Relaxed surfaces of MnTiO3 (R-3)

Miller indices refer to the conventional cell with roughly a = 5.1 Å, c = 14.2 Å. A slab's termination, or an adsorbate's site, needn't be the most stable one. Unless it was free, the lattice is the bulk crystal's, which may come from another functional.

A (0001) slab (6 Mn, 18 O and 6 Ti atoms), relaxed in r2SCAN:
30
Lattice="5.117 0 0 -2.5585 4.4314 0 0 0 28.2122" pbc="T T F"
Mn 0 0 7.878
O 3.221 0.038 8.269
O 0.981 1.623 8.269
O 3.473 2.77 8.269
Ti 0 2.954 9.122
Ti 2.558 1.477 9.56
O -0.886 1.637 10.463
O 1.584 2.845 10.463
O -0.698 4.381 10.463
Mn 0 0 11.406
Mn 0 2.954 12.083
O 3.555 0.113 13
O 0.878 1.296 13
O 3.242 3.023 13
Ti 2.558 1.477 13.814
Ti 0 0 14.399
O 1.68 0.181 15.213
O 4.12 1.364 15.213
O 1.875 2.886 15.213
Mn 0 2.954 16.13
Mn 2.558 1.477 16.807
O 0.698 1.528 17.75
O -1.584 3.063 17.75
O 0.886 4.272 17.75
Ti 0 0 18.653
Ti 0 2.954 19.091
O -0.663 1.439 19.944
O 1.644 3.138 19.944
O -0.981 4.286 19.944
Mn 2.558 1.477 20.335

A (10-14) slab (8 Mn, 24 O and 8 Ti atoms), relaxed in r2SCAN:
40
Lattice="5.117 0 0 0 7.5732 0 0 0 25.5242" pbc="T T F"
O 1.557 6.004 7.435
O 0.668 3.307 8.1
O 4.319 7.063 8.093
Ti 0.21 5.098 8.38
Mn 0.08 1.291 8.459
Ti 2.689 6.568 8.728
Mn 2.503 2.948 8.932
O 3.498 4.741 8.98
O 1.958 0.798 9.12
O 1.042 5.582 9.922
O 4.129 1.972 10.099
O 3.264 6.81 10.797
O 1.697 2.881 10.9
Ti 2.572 0.942 11.083
Mn 2.567 4.765 11.231
Ti 0.001 2.488 11.618
Mn 0.008 6.314 11.577
O 0.897 0.602 11.858
O 4.436 4.207 11.943
O 3.575 1.5 12.592
O 1.542 5.415 12.933
O 0.681 2.708 13.582
O 4.22 6.314 13.667
Mn 5.109 0.601 13.948
Ti 5.116 4.427 13.906
Mn 2.55 2.15 14.293
Ti 2.546 5.973 14.442
O 3.42 4.034 14.624
O 1.853 0.105 14.728
O 0.988 4.943 15.425
O 4.075 1.334 15.603
O 3.159 6.117 16.404
O 1.619 2.174 16.545
Mn 2.614 3.967 16.592
Ti 2.428 0.347 16.796
Ti 4.907 1.817 17.145
Mn 5.037 5.624 17.066
O 4.449 3.608 17.425
O 0.798 7.425 17.432
O 3.559 0.91 18.09

A (10-17) slab (12 Mn, 36 O and 12 Ti atoms), relaxed in r2SCAN:
60
Lattice="5.117 0 0 -2.5585 11.3735 0 0 0 26.4626" pbc="T T F"
O -1.071 9.044 7.489
O 1.671 10.089 7.799
Mn -0.005 0.429 8.172
O 1.919 0.378 8.512
Ti 2.673 8.474 8.638
Ti 0.014 9.96 8.596
O 3.145 6.671 8.781
O 4.234 1.903 9.143
O 0.862 8.277 9.399
Mn 2.576 4.902 9.627
O 1.733 3.091 9.695
Mn -0.117 6.539 9.674
O -1.572 9.386 9.968
Ti 2.628 1.242 10.224
O -0.634 4.581 10.368
Ti 0.078 2.793 10.469
O 0.753 10.853 10.46
O 0.958 1.07 11.12
O 1.544 5.929 11.087
Mn 0.041 8.927 11.395
Mn 2.578 10.609 11.391
O -0.876 7.012 11.598
O 3.598 2.104 11.653
Ti 0.009 5.22 12.298
O 1.884 8.576 12.261
O 0.691 3.486 12.386
Ti 2.556 6.831 12.396
O -0.995 9.997 12.854
O 3.43 5.04 13.09
Mn 2.598 3.119 13.182
Mn -0.039 1.622 13.281
O 1.687 11.075 13.372
O 0.995 6.118 13.609
O 1.868 1.255 14.076
Ti 2.561 9.284 14.067
O 3.233 7.539 14.202
Ti -0.009 10.895 14.165
O 4.077 2.637 14.81
O 0.876 9.103 14.865
Mn 2.539 5.506 15.073
Mn -0.04 7.188 15.069
O 1.601 3.671 15.343
O -1.544 10.185 15.376
Ti 2.481 1.949 15.995
O -0.753 5.262 16.003
O 3.193 0.16 16.095
Ti -0.069 3.499 16.239
O 1.572 6.729 16.495
O 0.826 1.651 16.768
Mn 0.117 9.576 16.79
Mn 2.541 11.213 16.836
O -0.862 7.838 17.064
O 3.441 2.838 17.32
O 1.973 9.444 17.682
Ti 2.444 7.641 17.825
Ti -0.014 6.155 17.867
O 0.64 4.363 17.951
Mn 2.564 4.311 18.292
O 3.446 6.025 18.664
O 1.071 7.07 18.973

A (01-12) slab (6 Mn, 18 O and 6 Ti atoms), relaxed in r2SCAN:
30
Lattice="5.117 0 0 0 5.583 0 0 0 24.6939" pbc="T T F"
O 4.446 3.144 7.421
O 3.512 0.459 7.585
Mn 2.73 4.094 7.816
Ti 4.937 1.492 8
O 1.071 5.522 8.405
O 1.624 2.487 8.601
Ti 2.463 0.983 9.296
Mn 0.077 3.988 9.346
O 4.238 1.746 9.704
O 3.263 4.636 9.846
O 1.85 0.883 11.076
O 0.883 3.762 11.275
Mn 0.009 1.736 11.579
Ti 2.567 4.546 11.565
O 3.563 3.134 12.3
O 4.112 0.104 12.394
Mn 2.55 1.503 13.115
Ti 5.109 4.276 13.129
O 1.675 5.06 13.419
O 0.709 2.356 13.618
O 4.412 4.186 14.848
O 3.437 1.492 14.99
Mn 2.482 4.833 15.348
Ti 0.095 2.256 15.398
O 0.934 0.752 16.093
O 1.488 3.3 16.29
Ti 2.739 1.746 16.694
Mn 4.946 4.727 16.878
O 4.164 2.779 17.109
O 3.23 0.095 17.274
